Relaxed structures from a DFT study of a Si dangling bond (backed by three C) near the interface of SiO2 on the polar faces of 4H-SiC (model 3)

They can include metastable forms and reference structures, such as a clean host or a free molecule. Learned potentials proposed many of the starting structures, and made any amorphous part.

A reaction's end (C91H9O62Si119, charge +1), relaxed in r2SCAN:
281
Lattice="11.0972 0 0 -0.4268 11.089 0 -0.2774 0.1456 26.3739" pbc="T T T"
C 4.123 4.498 0.595
C 3.271 7.487 0.582
C 0.036 0.053 0.736
C 8.03 0.789 0.661
C 5.027 1.526 0.686
C 1.957 2.185 0.739
C 10.127 3.013 0.716
C 7.133 3.763 0.671
C 1.153 5.221 0.732
C 6.31 6.709 0.748
C 5.507 9.646 0.666
C 9.296 5.967 0.783
C 0.331 8.173 0.78
C 8.507 8.986 0.809
C 2.413 10.41 0.831
Si 3.714 2.752 1.22
Si 9.77 1.263 1.26
Si 6.735 2.026 1.297
Si 0.724 3.498 1.321
Si 8.847 4.242 1.309
Si 5.848 4.982 1.293
Si 2.863 5.74 1.253
Si 8.027 7.205 1.328
Si 5.01 7.942 1.288
Si 4.187 10.885 1.269
Si -0.106 6.456 1.354
Si 2.025 8.659 1.363
Si 10.227 9.447 1.393
Si 7.171 10.185 1.358
Si 1.623 0.545 1.607
C 9.727 1.275 3.189
C 6.724 2.02 3.189
C 3.72 2.76 3.153
C 0.745 3.497 3.217
C 8.853 4.235 3.206
C 5.857 4.979 3.185
C 2.882 5.729 3.168
C -0.099 6.458 3.241
C 8.014 7.215 3.218
C 5.007 7.94 3.188
C 7.162 10.162 3.232
C 4.166 10.887 3.188
C 2.037 8.665 3.252
C 10.174 9.424 3.272
C 1.612 0.542 3.399
Si 6.298 0.297 3.836
Si 8.437 2.507 3.823
Si 5.434 3.254 3.805
Si 2.456 3.999 3.813
Si 10.563 4.734 3.846
Si 7.574 5.474 3.823
Si 4.581 6.214 3.818
Si 6.721 8.431 3.834
Si 3.741 9.167 3.847
Si 3.342 1.046 3.871
Si 0.309 1.791 3.892
Si 1.608 6.942 3.858
Si 9.724 7.694 3.864
Si 0.765 9.884 3.931
Si 8.877 10.651 3.859
C 6.298 0.291 5.734
C 8.434 2.508 5.727
C 5.44 3.253 5.711
C 2.46 3.997 5.723
C 10.57 4.736 5.745
C 7.576 5.472 5.724
C 4.585 6.214 5.72
C 6.719 8.424 5.733
C 3.738 9.171 5.748
C 3.327 1.042 5.763
C 0.319 1.784 5.777
C 1.61 6.947 5.755
C 9.718 7.692 5.76
C 0.759 9.898 5.809
C 8.867 10.644 5.755
Si 6.721 2.019 6.338
Si 8.861 4.239 6.342
Si 5.864 4.98 6.336
Si 1.61 0.55 6.392
Si 9.711 1.281 6.37
Si 3.74 2.77 6.357
Si 0.756 3.51 6.371
Si 2.886 5.718 6.362
Si -0.097 6.461 6.374
Si 8.005 7.197 6.354
Si 5.012 7.933 6.359
Si 2.04 8.666 6.396
Si 10.141 9.412 6.397
Si 7.154 10.145 6.357
Si 4.17 10.891 6.372
C 6.718 2.015 8.228
C 3.732 2.768 8.246
C 8.869 4.243 8.231
C 5.861 4.98 8.231
C 8.01 7.198 8.245
C 1.604 0.549 8.294
C 9.714 1.276 8.253
C 0.76 3.508 8.268
C 2.882 5.72 8.26
C -0.092 6.471 8.273
C 5.007 7.929 8.254
C 2.035 8.67 8.293
C 10.143 9.415 8.295
C 7.154 10.136 8.251
C 4.16 10.887 8.261
Si 7.154 3.748 8.826
Si 10.987 0.053 8.918
Si 8.004 0.777 8.851
Si 5.001 1.532 8.864
Si 2.039 2.277 8.907
Si 10.144 2.999 8.861
Si 4.15 4.484 8.878
Si 1.181 5.234 8.897
Si 9.295 5.974 8.864
Si 6.304 6.708 8.856
Si 3.305 7.434 8.913
Si 0.329 8.194 8.929
Si 8.44 8.912 8.906
Si 5.442 9.653 8.876
Si 2.457 10.396 8.91
C 7.996 0.766 10.728
C 7.158 3.751 10.699
C 6.31 6.71 10.74
C 10.98 0.06 10.838
C 4.989 1.53 10.757
C 2.042 2.281 10.827
C 10.144 2.989 10.751
C 4.141 4.485 10.781
C 1.176 5.236 10.807
C 9.311 5.977 10.759
C 3.295 7.428 10.833
C 8.45 8.902 10.828
C 5.438 9.646 10.767
C 2.452 10.398 10.813
C 0.335 8.21 10.861
Si 6.717 2.016 11.278
Si 8.875 4.241 11.297
Si 5.869 4.981 11.299
Si 1.604 0.549 11.433
Si 9.659 1.285 11.411
Si 0.739 3.508 11.388
Si -0.088 6.478 11.424
Si 8.012 7.156 11.413
Si 5.019 7.917 11.386
Si 7.148 10.136 11.38
Si 4.168 10.886 11.391
Si 3.757 2.775 11.463
Si 2.871 5.699 11.472
Si 2.049 8.69 11.493
Si 10.144 9.435 11.498
C 6.712 1.999 13.092
C 8.905 4.254 13.145
C 5.85 4.984 13.12
C 1.604 0.582 13.321
C 9.607 1.297 13.338
C 0.714 3.51 13.296
C 8.016 7.111 13.349
C 5.026 7.883 13.265
C 7.136 10.114 13.259
C 4.186 10.882 13.282
C -0.066 6.491 13.357
C 2.078 8.713 13.449
C 3.787 2.782 13.459
C 2.862 5.677 13.453
C 10.152 9.462 13.49
Si 6.319 0.335 13.775
Si 0.232 1.774 13.822
Si 10.535 4.759 13.767
Si 6.734 8.362 13.84
Si 3.358 1.022 13.923
Si 8.278 2.641 13.861
Si 5.644 3.299 13.89
Si 7.518 5.268 13.876
Si 4.636 6.145 13.868
Si 9.699 7.692 13.943
Si 1.646 6.99 14.049
Si 3.857 9.16 13.974
Si 8.767 10.666 14
Si 2.394 3.916 14.054
Si 0.81 9.99 14.08
C 7.167 3.731 15.111
O 6.445 0.566 15.39
O 0.07 1.845 15.433
O 3.408 0.857 15.549
O 4.885 5.955 15.476
H 9.69 7.542 15.454
O 6.722 8.269 15.467
O 10.203 5.106 15.613
H 9.939 6.075 15.567
O 4.23 9.13 15.609
O 8.458 10.695 15.634
O 2 3.644 15.689
O 1.646 7.122 15.705
O 1.016 10.237 15.726
H 7.161 3.721 16.196
Si 0.989 2.611 16.504
Si 5.569 8.757 16.501
Si 7.111 11.124 16.459
Si 2.402 0.161 16.607
Si 4.763 6.061 17.076
O 1.677 1.435 17.344
Si 10.549 4.875 17.285
Si 1.88 6.738 17.267
O 6.309 9.968 17.284
O -0.12 3.354 17.444
O 7.913 1.224 17.465
O 3.226 5.909 17.485
O 5.267 7.541 17.519
O 0.711 5.734 17.666
O 5.553 4.865 17.791
O 2.745 10.542 17.817
O 9.343 5.565 18.082
O 1.808 7.876 18.404
Si 7.617 1.675 18.971
O 7.072 3.196 19.022
Si 5.754 4.114 19.211
O 10.517 7.695 19.447
Si 2.608 10.554 19.435
Si 9.633 6.331 19.532
O 4.49 3.191 19.619
O 6.539 0.694 19.693
Si 0.928 8.254 19.732
O 9.018 1.606 19.78
O 1.178 9.86 19.837
O 3.849 9.626 19.924
O 3.091 0.964 20.052
O 8.184 6.726 20.074
O 5.999 5.238 20.34
O 10.439 5.199 20.377
O 5.881 7.888 20.533
Si 3.867 2.205 20.761
Si 6.764 6.572 20.829
Si 4.783 8.954 21.063
O 1.375 7.641 21.168
Si 6.291 0.621 21.31
Si 9.073 1.692 21.391
O 5.044 1.574 21.677
O 2.927 3.073 21.737
O 9.434 3.193 21.82
Si 10.367 4.502 21.843
O 5.585 10.183 21.767
O 10.14 0.655 22.001
O 7.62 1.251 21.983
O 2.799 5.713 22.09
O 3.816 8.149 22.063
Si 2.475 7.287 22.309
O 7.087 6.383 22.404
O 0.704 4.153 22.46
Si 2.308 4.266 22.628
O 9.638 5.578 22.775
O 8.735 9.637 23.248
Si 9.504 11.054 23.442
Si 8.254 6.001 23.45
O 2.009 7.604 23.863
O -0.124 11.01 24.108
O 2.72 4.189 24.205
O 8.668 7.284 24.318
Si 8.054 8.746 24.418
O 9.033 0.837 24.456
O 7.794 4.9 24.507
O 6.447 8.617 24.511
O 5.293 4.153 24.597
O 7.135 2.428 24.656
O 4.075 6.415 24.75
O 3.956 9.119 24.682
O 5.963 11.103 24.655
Si 3.927 4.832 25.104
Si 3.165 7.739 25.051
Si 7.594 0.991 25.182
Si 6.763 3.876 25.194
Si 5.384 9.677 25.184
Si 0.824 0.39 25.555
O 1.363 1.965 25.692
O 8.533 9.45 25.784
O 1.747 10.544 25.78
H 4.758 1.652 25.961
H 9.882 3.182 25.992
H 0.821 5.362 26.007
H 6.05 6.854 26.026
H 9.056 6.127 26.069
H 0.054 8.33 26.055

A reaction's end (C91H9O62Si119, charge +1), relaxed in r2SCAN:
281
Lattice="11.0972 0 0 -0.4268 11.089 0 -0.2774 0.1456 26.3739" pbc="T T T"
C 4.122 4.498 0.593
C 3.271 7.487 0.581
C 0.036 0.054 0.738
C 8.03 0.79 0.661
C 5.028 1.527 0.688
C 1.957 2.186 0.742
C 10.128 3.014 0.719
C 7.135 3.766 0.666
C 1.152 5.223 0.734
C 6.31 6.711 0.749
C 5.507 9.646 0.666
C 9.296 5.968 0.784
C 0.331 8.175 0.782
C 8.508 8.985 0.811
C 2.414 10.412 0.833
Si 3.714 2.754 1.222
Si 9.77 1.264 1.262
Si 6.736 2.029 1.296
Si 0.724 3.499 1.323
Si 8.848 4.244 1.31
Si 5.849 4.983 1.292
Si 2.864 5.741 1.253
Si 8.027 7.206 1.331
Si 5.01 7.943 1.289
Si 4.187 10.886 1.27
Si -0.106 6.458 1.357
Si 2.026 8.659 1.364
Si 10.227 9.448 1.395
Si 7.171 10.186 1.358
Si 1.623 0.546 1.61
C 9.727 1.277 3.192
C 6.725 2.022 3.19
C 3.721 2.762 3.156
C 0.745 3.499 3.22
C 8.853 4.237 3.208
C 5.857 4.981 3.185
C 2.883 5.731 3.169
C -0.099 6.46 3.244
C 8.014 7.217 3.221
C 5.007 7.942 3.19
C 7.163 10.164 3.233
C 4.167 10.889 3.19
C 2.037 8.666 3.254
C 10.175 9.426 3.275
C 1.612 0.544 3.402
Si 6.299 0.299 3.837
Si 8.437 2.509 3.825
Si 5.435 3.256 3.807
Si 2.457 4.001 3.816
Si 10.563 4.736 3.849
Si 7.574 5.475 3.825
Si 4.582 6.215 3.82
Si 6.721 8.432 3.837
Si 3.741 9.169 3.849
Si 3.342 1.049 3.873
Si 0.309 1.794 3.895
Si 1.609 6.944 3.86
Si 9.724 7.696 3.868
Si 0.766 9.886 3.934
Si 8.877 10.653 3.861
C 6.299 0.294 5.736
C 8.435 2.511 5.73
C 5.441 3.256 5.714
C 2.46 4 5.727
C 10.57 4.739 5.749
C 7.576 5.475 5.728
C 4.585 6.216 5.723
C 6.72 8.427 5.737
C 3.328 1.045 5.766
C 0.319 1.788 5.78
C 1.61 6.95 5.759
C 9.718 7.694 5.764
C 3.739 9.173 5.751
C 0.76 9.901 5.812
C 8.867 10.647 5.759
Si 6.722 2.022 6.341
Si 8.862 4.242 6.348
Si 5.864 4.983 6.339
Si 1.609 0.553 6.395
Si 9.711 1.285 6.375
Si 3.74 2.774 6.36
Si 0.756 3.514 6.377
Si 2.886 5.72 6.366
Si -0.097 6.464 6.38
Si 8.006 7.199 6.358
Si 5.012 7.935 6.361
Si 2.04 8.669 6.401
Si 10.142 9.415 6.402
Si 7.155 10.149 6.36
Si 4.17 10.894 6.373
C 6.719 2.018 8.231
C 3.732 2.772 8.249
C 8.87 4.247 8.238
C 5.861 4.984 8.234
C 1.604 0.554 8.296
C 9.714 1.28 8.258
C 0.76 3.513 8.274
C 2.881 5.723 8.266
C -0.092 6.474 8.278
C 8.012 7.201 8.251
C 5.008 7.932 8.259
C 2.034 8.674 8.298
C 10.144 9.419 8.301
C 7.155 10.14 8.256
C 4.161 10.891 8.263
Si 7.154 3.752 8.831
Si 10.988 0.058 8.923
Si 8.006 0.783 8.855
Si 5.002 1.537 8.865
Si 2.038 2.282 8.913
Si 10.145 3.002 8.871
Si 4.151 4.488 8.882
Si 1.179 5.238 8.909
Si 9.298 5.977 8.874
Si 6.306 6.71 8.859
Si 3.305 7.437 8.915
Si 0.328 8.194 8.938
Si 8.442 8.915 8.909
Si 5.442 9.657 8.875
Si 2.455 10.402 8.91
C 7.999 0.772 10.737
C 7.157 3.754 10.702
C 6.313 6.713 10.748
C 10.98 0.065 10.843
C 4.991 1.536 10.757
C 2.04 2.289 10.83
C 10.145 2.992 10.758
C 4.141 4.489 10.784
C 1.172 5.242 10.82
C 9.316 5.981 10.77
C 3.296 7.432 10.839
C 8.451 8.906 10.835
C 5.439 9.65 10.77
C 2.451 10.407 10.813
C 0.333 8.209 10.869
Si 6.716 2.023 11.283
Si 8.876 4.244 11.309
Si 5.869 4.982 11.306
Si 1.602 0.561 11.438
Si 9.665 1.293 11.424
Si 0.735 3.515 11.415
Si 8.022 7.157 11.416
Si 5.019 7.919 11.376
Si 7.15 10.143 11.37
Si 4.165 10.895 11.384
Si 3.754 2.779 11.465
Si 2.869 5.7 11.477
Si -0.088 6.479 11.464
Si 2.045 8.699 11.488
Si 10.149 9.439 11.505
C 6.712 2 13.1
C 8.901 4.257 13.136
C 5.85 4.989 13.13
C 1.601 0.593 13.327
C 0.703 3.522 13.301
C 5.026 7.886 13.279
C 7.135 10.117 13.267
C 4.186 10.89 13.276
C 9.607 1.301 13.363
C -0.066 6.491 13.401
C 8.022 7.115 13.369
C 2.078 8.726 13.435
C 3.786 2.785 13.456
C 2.862 5.681 13.452
C 10.154 9.464 13.482
Si 6.736 8.365 13.743
Si 6.312 0.345 13.774
Si 3.352 1.031 13.923
Si 0.237 1.799 13.852
Si 8.28 2.657 13.865
Si 5.637 3.3 13.896
Si 10.507 4.759 13.898
Si 7.528 5.252 13.885
Si 4.627 6.134 13.872
Si 3.843 9.175 13.943
Si 1.651 7.001 14.05
Si 9.718 7.692 13.999
Si 8.784 10.665 13.995
Si 2.38 3.915 14.054
Si 0.807 10.002 14.075
C 7.156 3.727 15.119
O 6.437 0.543 15.4
O 3.422 0.837 15.546
O 0.084 1.862 15.466
O 10.19 4.833 15.526
O 4.882 5.994 15.49
H 9.626 7.678 15.498
O 6.713 8.219 15.508
O 4.26 9.149 15.587
O 8.437 10.62 15.64
O 2.041 3.636 15.689
O 1.78 7.213 15.687
O 1.008 10.244 15.723
H 7.596 8.132 15.91
H 7.163 3.719 16.204
Si 1.003 2.646 16.537
Si 7.116 11.131 16.458
Si 2.394 0.17 16.604
Si 5.461 8.788 16.59
Si 10.499 4.88 17.114
Si 4.703 6.031 17.086
Si 1.858 6.75 17.239
O 1.7 1.444 17.35
O 6.336 9.938 17.287
O 7.928 1.212 17.467
O -0.017 3.424 17.523
O 0.585 5.864 17.497
O 3.172 5.856 17.485
O 5.201 7.534 17.543
O 5.532 4.87 17.802
O 2.743 10.523 17.803
O 9.311 5.516 18.019
O 1.841 7.842 18.427
Si 7.624 1.676 18.973
O 7.059 3.187 19.003
Si 5.742 4.101 19.215
O 10.514 7.652 19.414
Si 2.6 10.529 19.424
Si 9.628 6.275 19.454
O 4.482 3.169 19.612
O 6.549 0.68 19.68
Si 0.917 8.218 19.726
O 9.021 1.612 19.782
O 1.175 9.828 19.827
O 3.861 9.613 19.897
O 3.084 0.938 20.048
O 8.177 6.692 20.009
O 5.993 5.217 20.349
O 10.423 5.168 20.343
O 5.882 7.868 20.509
Si 3.858 2.183 20.754
Si 6.779 6.556 20.803
Si 4.784 8.935 21.046
O 1.353 7.62 21.173
Si 6.293 0.603 21.299
Si 9.072 1.691 21.395
O 5.042 1.549 21.662
O 2.931 3.056 21.736
O 5.592 10.162 21.748
O 9.426 3.191 21.832
Si 10.367 4.498 21.818
O 10.139 0.651 22.001
O 7.617 1.24 21.975
O 3.806 8.141 22.041
O 2.805 5.703 22.084
Si 2.468 7.276 22.303
O 0.707 4.146 22.432
O 7.116 6.392 22.377
Si 2.308 4.256 22.618
O 9.655 5.582 22.759
O 8.739 9.633 23.25
Si 8.27 5.999 23.434
Si 9.505 11.051 23.444
O 2.012 7.598 23.858
O -0.123 11.011 24.11
O 2.719 4.185 24.197
O 8.672 7.278 24.315
Si 8.058 8.74 24.419
O 9.031 0.835 24.454
O 7.795 4.896 24.484
O 6.451 8.613 24.513
O 5.293 4.151 24.595
O 7.134 2.426 24.654
O 4.076 6.412 24.748
O 3.959 9.114 24.677
O 5.964 11.1 24.653
Si 3.166 7.736 25.048
Si 3.924 4.828 25.099
Si 7.594 0.99 25.181
Si 6.767 3.878 25.186
Si 5.386 9.673 25.183
Si 0.825 0.391 25.557
O 1.364 1.966 25.695
O 8.537 9.444 25.785
O 1.748 10.546 25.782
H 4.757 1.655 25.963
H 9.884 3.184 25.994
H 0.82 5.363 26.009
H 6.051 6.856 26.028
H 9.055 6.128 26.069
H 0.053 8.332 26.058

A reaction's end (C91H9O62Si119, charge +1), relaxed in r2SCAN:
281
Lattice="11.0972 0 0 -0.4268 11.089 0 -0.2774 0.1456 26.3739" pbc="T T T"
C 4.126 4.499 0.596
C 3.28 7.488 0.591
C 0.041 0.056 0.734
C 8.034 0.792 0.66
C 5.032 1.529 0.687
C 1.962 2.188 0.739
C 10.132 3.016 0.715
C 7.137 3.767 0.667
C 1.158 5.225 0.733
C 6.315 6.713 0.749
C 5.512 9.648 0.666
C 9.301 5.971 0.782
C 0.337 8.177 0.779
C 8.512 8.987 0.809
C 2.418 10.413 0.829
Si 3.718 2.755 1.222
Si 9.774 1.267 1.259
Si 6.74 2.03 1.297
Si 0.728 3.502 1.321
Si 8.851 4.246 1.308
Si 5.853 4.985 1.292
Si 2.869 5.741 1.256
Si 8.033 7.208 1.33
Si 5.018 7.945 1.294
Si 4.192 10.888 1.268
Si -0.102 6.46 1.354
Si 2.031 8.662 1.364
Si 10.233 9.45 1.392
Si 7.177 10.188 1.357
Si 1.627 0.548 1.607
C 9.732 1.28 3.188
C 6.729 2.025 3.188
C 3.725 2.764 3.154
C 0.749 3.502 3.217
C 8.857 4.24 3.204
C 5.861 4.984 3.184
C 2.887 5.733 3.17
C -0.095 6.463 3.241
C 8.019 7.22 3.219
C 5.013 7.944 3.19
C 7.168 10.166 3.231
C 4.171 10.891 3.187
C 2.042 8.669 3.252
C 10.179 9.429 3.272
C 1.616 0.547 3.399
Si 6.303 0.301 3.835
Si 8.441 2.512 3.823
Si 5.439 3.259 3.806
Si 2.46 4.003 3.814
Si 10.567 4.739 3.846
Si 7.579 5.478 3.824
Si 4.586 6.218 3.819
Si 6.727 8.435 3.836
Si 3.745 9.172 3.848
Si 3.346 1.051 3.871
Si 0.313 1.797 3.892
Si 1.612 6.947 3.859
Si 9.728 7.699 3.865
Si 0.769 9.89 3.932
Si 8.882 10.656 3.859
C 6.303 0.297 5.732
C 8.439 2.515 5.726
C 5.444 3.259 5.711
C 2.464 4.003 5.724
C 10.574 4.742 5.745
C 7.58 5.478 5.725
C 4.589 6.22 5.721
C 6.725 8.431 5.734
C 3.742 9.176 5.748
C 3.332 1.049 5.762
C 0.323 1.791 5.776
C 1.613 6.954 5.756
C 9.722 7.698 5.761
C 0.763 9.905 5.809
C 8.871 10.651 5.755
Si 6.726 2.025 6.337
Si 8.866 4.246 6.345
Si 5.868 4.987 6.337
Si 1.613 0.557 6.391
Si 9.715 1.288 6.371
Si 3.744 2.777 6.357
Si 0.76 3.517 6.373
Si 2.889 5.723 6.362
Si -0.093 6.467 6.376
Si 8.01 7.203 6.356
Si 5.017 7.939 6.358
Si 2.043 8.673 6.397
Si 10.145 9.418 6.399
Si 7.159 10.152 6.358
Si 4.174 10.898 6.37
C 6.723 2.022 8.225
C 3.735 2.777 8.246
C 8.873 4.251 8.234
C 5.864 4.989 8.23
C 8.016 7.206 8.246
C 1.606 0.559 8.291
C 9.718 1.284 8.253
C 0.763 3.517 8.27
C 2.884 5.727 8.261
C -0.088 6.477 8.274
C 5.013 7.936 8.253
C 2.037 8.678 8.294
C 10.146 9.423 8.297
C 7.159 10.144 8.251
C 4.165 10.896 8.258
Si 7.156 3.756 8.824
Si 10.99 0.062 8.919
Si 8.01 0.786 8.853
Si 5.006 1.541 8.86
Si 2.042 2.287 8.909
Si 10.148 3.006 8.866
Si 4.154 4.493 8.878
Si 1.182 5.242 8.903
Si 9.301 5.982 8.871
Si 6.311 6.715 8.858
Si 3.31 7.441 8.906
Si 0.329 8.198 8.931
Si 8.444 8.919 8.909
Si 5.447 9.662 8.873
Si 2.459 10.408 8.902
C 8.002 0.774 10.732
C 4.994 1.542 10.749
C 7.159 3.758 10.691
C 6.319 6.719 10.742
C -0.115 0.07 10.839
C 2.044 2.294 10.826
C 10.148 2.997 10.752
C 4.144 4.496 10.784
C 1.175 5.246 10.818
C 9.317 5.988 10.767
C 3.301 7.437 10.826
C 8.453 8.909 10.831
C 5.443 9.656 10.764
C 2.454 10.415 10.805
C 0.333 8.212 10.864
Si 6.722 2.027 11.276
Si 8.875 4.248 11.299
Si 5.877 4.99 11.3
Si 1.604 0.567 11.43
Si 9.665 1.298 11.421
Si 0.737 3.517 11.409
Si 8.022 7.165 11.431
Si 5.028 7.925 11.379
Si 7.154 10.145 11.381
Si 4.173 10.9 11.377
Si 3.76 2.783 11.459
Si 2.872 5.71 11.461
Si -0.091 6.481 11.453
Si 2.051 8.704 11.456
Si 10.144 9.443 11.501
C 6.714 2.007 13.09
C 8.897 4.262 13.12
C 5.856 4.994 13.118
C 1.606 0.603 13.329
C 0.709 3.525 13.299
C 5.032 7.892 13.258
C 7.139 10.12 13.262
C 4.191 10.898 13.266
C 9.611 1.31 13.356
C 3.792 2.792 13.447
C -0.068 6.492 13.413
C 8.026 7.12 13.369
C 2.085 8.737 13.405
C 2.867 5.693 13.481
C 10.151 9.47 13.479
Si 6.326 0.346 13.769
Si 0.231 1.805 13.85
Si 6.741 8.365 13.848
Si 3.366 1.035 13.915
Si 8.279 2.663 13.858
Si 5.649 3.309 13.889
Si 10.496 4.744 13.886
Si 7.535 5.272 13.882
Si 4.653 6.153 13.863
Si 1.646 7.019 13.945
Si 3.873 9.181 13.94
Si 2.389 3.91 14.05
Si 9.702 7.699 14.025
Si 0.8 10.009 14.016
Si 8.77 10.675 14.002
C 7.161 3.737 15.108
O 6.437 0.561 15.388
O 3.423 0.841 15.543
O 0.097 1.858 15.469
O 10.137 4.748 15.508
O 4.898 5.95 15.472
H 9.7 7.668 15.51
O 6.683 8.259 15.476
O 4.204 9.158 15.585
O 8.449 10.681 15.638
O 2.07 3.614 15.682
O 1.11 10.123 15.705
O 1.824 7.514 15.779
H 1.664 8.504 15.846
H 7.171 3.727 16.194
Si 1.033 2.633 16.529
Si 5.527 8.759 16.494
Si 7.098 11.111 16.458
Si 2.429 0.147 16.602
Si 10.496 4.865 17.075
Si 4.725 6.044 17.061
O 0.551 5.951 17.245
O 1.696 1.404 17.336
Si 1.879 6.754 17.327
O 6.276 9.96 17.282
O 3.159 5.826 17.386
O 7.9 1.205 17.469
O 0.074 3.466 17.533
O 5.149 7.55 17.506
O 5.502 4.877 17.824
O 2.716 10.475 17.817
O 9.353 5.472 18.041
O 1.863 7.749 18.567
Si 7.593 1.659 18.971
O 7.029 3.174 19.01
Si 5.717 4.091 19.226
O 10.507 7.617 19.432
Si 2.578 10.512 19.442
Si 9.617 6.238 19.474
O 4.454 3.158 19.618
O 6.521 0.669 19.69
O 8.989 1.605 19.786
Si 0.88 8.206 19.809
O 1.142 9.813 19.831
O 3.822 9.595 19.932
O 3.056 0.927 20.048
O 8.161 6.642 20.013
O 10.436 5.15 20.365
O 5.966 5.196 20.373
O 5.864 7.848 20.517
Si 3.838 2.169 20.762
Si 6.759 6.535 20.811
Si 4.767 8.912 21.06
Si 6.272 0.584 21.307
O 1.293 7.647 21.267
Si 9.044 1.681 21.397
O 5.014 1.526 21.67
O 2.913 3.045 21.745
O 9.389 3.184 21.837
Si 10.352 4.474 21.839
O 5.573 10.142 21.759
O 10.128 0.655 21.998
O 7.596 1.218 21.985
O 2.75 5.693 22.093
O 3.79 8.11 22.055
Si 2.446 7.267 22.348
O 7.107 6.388 22.384
O 0.682 4.102 22.465
Si 2.285 4.237 22.635
O 9.647 5.571 22.767
O 8.746 9.635 23.248
Si 8.263 5.999 23.439
Si 9.507 11.055 23.442
O 2.004 7.591 23.901
O -0.118 11.02 24.104
O 2.716 4.18 24.208
O 8.677 7.281 24.31
Si 8.063 8.744 24.417
O 9.034 0.834 24.455
O 7.786 4.905 24.496
O 6.456 8.617 24.512
O 5.289 4.14 24.597
O 7.143 2.429 24.653
O 4.08 6.407 24.75
O 3.965 9.109 24.681
O 5.965 11.102 24.653
Si 3.925 4.824 25.104
Si 3.177 7.733 25.069
Si 7.596 0.992 25.181
Si 6.765 3.877 25.19
Si 5.391 9.675 25.184
Si 0.829 0.394 25.553
O 1.369 1.968 25.692
O 8.543 9.446 25.784
O 1.751 10.548 25.778
H 4.761 1.657 25.961
H 9.887 3.186 25.99
H 0.827 5.367 26.007
H 6.055 6.859 26.027
H 9.06 6.132 26.067
H 0.06 8.334 26.055
